Relaxed surfaces of Ni9Si (Cmmm)

Miller indices refer to the conventional cell with roughly a = 3.5 Å, b = 17.2 Å, c = 3.5 Å. A slab's termination, or an adsorbate's site, needn't be the most stable one. Unless it was free, the lattice is the bulk crystal's, which may come from another functional.

A (151) slab (54 Ni and 6 Si atoms, net moment 32.7 μB), relaxed in r2SCAN:
60
Lattice="4.9294 0 0 -1.2385 10.6158 0 0 0 24.0445" pbc="T T F"
Ni 1.238 2.072 7.016
Ni 3.699 2.079 7.039
Ni 1.234 6.313 7.017
Si 3.699 6.318 7.038
Ni -0.011 8.426 7.025
Ni 2.477 8.425 7.03
Ni -1.232 10.573 7.012
Ni 1.232 10.563 7.017
Ni 0.008 4.232 7.056
Ni 2.459 4.226 7.056
Ni 3.703 0.64 8.983
Ni 1.238 0.667 9.004
Ni 0.006 2.802 9.032
Ni 2.47 2.796 9.03
Si 1.235 4.899 9.011
Ni 3.698 4.89 9.042
Ni 0.007 6.989 9.02
Ni 2.463 6.984 9.015
Ni 1.234 9.127 9.002
Ni 3.697 9.146 9.003
Ni 0.005 1.347 11.02
Ni 2.473 1.351 11.024
Ni 1.239 3.465 11.021
Si 3.702 3.457 11.028
Ni 0.007 5.567 11.017
Ni 2.465 5.576 11.018
Ni 1.234 7.735 11.038
Ni 3.703 7.713 11.011
Ni 0.003 9.818 10.996
Ni 2.468 9.841 11.012
Si 1.242 2.038 13.017
Ni 3.705 2.03 13.024
Ni 0.01 4.148 13.024
Ni 2.471 4.144 13.021
Ni 1.238 6.27 13.033
Ni 3.703 6.292 13.048
Ni 0.003 8.398 13.034
Ni 2.471 8.376 13.007
Ni 1.241 10.535 13.027
Ni 3.699 10.543 13.027
Ni 1.246 0.605 15.003
Si 3.709 0.596 15.033
Ni 0.009 2.692 15.013
Ni 2.475 2.699 15.015
Ni 3.706 4.828 15.04
Ni 0.008 6.964 15.042
Ni 2.472 6.984 15.043
Ni 1.243 9.126 15.03
Ni 3.698 9.122 15.025
Ni 1.241 4.855 15.062
Ni 0.006 1.263 16.989
Ni 2.485 1.269 16.988
Ni 1.245 3.416 17.006
Ni 3.706 3.422 17.028
Ni 0.008 5.537 17.033
Ni 2.474 5.548 17.028
Ni 1.228 7.685 17.014
Ni 3.716 7.685 17.02
Si 0.007 9.792 17.007
Ni 2.472 9.797 17.028

A (010) slab (18 Ni and 2 Si atoms, net moment 10.3 μB), relaxed in r2SCAN with the first 8 atoms held:
20
Lattice="3.4839 0 0 0 3.4874 0 0 0 29.5654" pbc="T T F"
Ni 1.742 0 12.153
Ni 0 1.744 12.186
Ni 0 0 13.931
Ni 1.742 1.744 13.92
Si 1.742 0 15.635
Ni 0 1.744 15.635
Ni 0 0 17.338
Ni 1.742 1.744 17.349
Ni 0 0 6.926
Si 1.742 1.744 7.142
Ni 1.742 0 8.705
Ni 0 1.744 8.697
Ni 0 0 10.439
Ni 1.742 1.744 10.479
Ni 1.742 0 19.109
Ni 0 1.744 19.079
Ni 0 0 20.835
Ni 1.742 1.744 20.835
Ni 1.742 0 22.499
Ni 0 1.744 22.503

A (131) slab (45 Ni and 5 Si atoms, net moment 27.1 μB), relaxed in r2SCAN:
50
Lattice="4.9294 0 0 1.2287 9.4019 0 0 0 24.865" pbc="T T F"
Ni 2.464 3.11 7.117
Ni 4.938 3.119 7.1
Ni 1.228 1.06 7.483
Ni 3.713 1.061 7.485
Si 1.236 8.438 7.942
Ni 3.7 8.418 7.929
Ni 2.469 6.398 8.358
Ni 4.932 6.397 8.362
Ni 1.237 4.339 8.789
Ni 3.699 4.342 8.759
Ni 2.472 2.219 9.261
Ni 4.93 2.239 9.259
Ni 1.243 0.117 9.743
Ni 3.698 0.109 9.735
Si 3.699 7.45 10.15
Ni 1.235 7.456 10.174
Ni 2.468 5.413 10.628
Ni 4.933 5.408 10.629
Ni 1.238 3.301 11.055
Ni 3.701 3.33 11.065
Ni 4.937 1.237 11.524
Ni 2.469 1.267 11.548
Ni 2.47 8.542 11.975
Ni 4.93 8.545 11.973
Si 1.236 6.494 12.433
Ni 3.701 6.494 12.433
Ni 2.471 4.444 12.892
Ni 4.932 4.447 12.89
Ni 1.236 2.35 13.341
Ni 3.704 2.32 13.317
Ni 2.472 0.256 13.8
Ni 4.935 0.286 13.81
Ni 2.469 7.581 14.236
Ni 4.934 7.576 14.237
Ni 1.237 5.533 14.691
Si 3.702 5.539 14.715
Ni 2.475 3.477 15.13
Ni 4.93 3.47 15.122
Ni 1.242 1.348 15.606
Ni 3.7 1.368 15.604
Ni 1.235 8.649 16.076
Ni 3.702 8.647 16.106
Ni 2.47 6.592 16.503
Ni 4.933 6.591 16.507
Si 1.236 4.551 16.923
Ni 3.702 4.571 16.936
Ni 2.46 2.526 17.38
Ni 4.945 2.526 17.382
Ni 3.709 0.477 17.748
Ni 1.235 0.468 17.765

A (001) slab (27 Ni and 3 Si atoms, net moment 15.4 μB), relaxed in r2SCAN with the first 10 atoms held:
30
Lattice="3.4874 0 0 1.7437 8.6445 0 0 0 22.6897" pbc="T T F"
Ni 0 0 10.474
Ni 1.744 1.704 10.474
Ni 3.487 3.448 10.474
Ni 1.744 5.196 10.474
Ni 3.487 6.941 10.474
Si 1.744 0 12.216
Ni 3.487 1.715 12.216
Ni 1.744 3.481 12.216
Ni 3.487 5.163 12.216
Ni 1.744 6.93 12.216
Ni 3.487 3.444 7.047
Ni 1.744 5.2 7.047
Ni 0 0 7.067
Ni 1.744 1.705 7.073
Ni 3.487 6.939 7.073
Si 1.744 0 8.717
Ni 3.487 1.725 8.736
Ni 1.744 3.479 8.713
Ni 3.487 5.165 8.713
Ni 1.744 6.919 8.736
Ni 0 0 13.883
Ni 1.744 1.706 13.957
Ni 3.487 3.44 14.011
Ni 1.744 5.204 14.011
Ni 3.487 6.938 13.957
Si 1.744 0 15.634
Ni 3.487 1.561 15.694
Ni 1.744 3.444 15.657
Ni 3.487 5.2 15.657
Ni 1.744 7.083 15.694
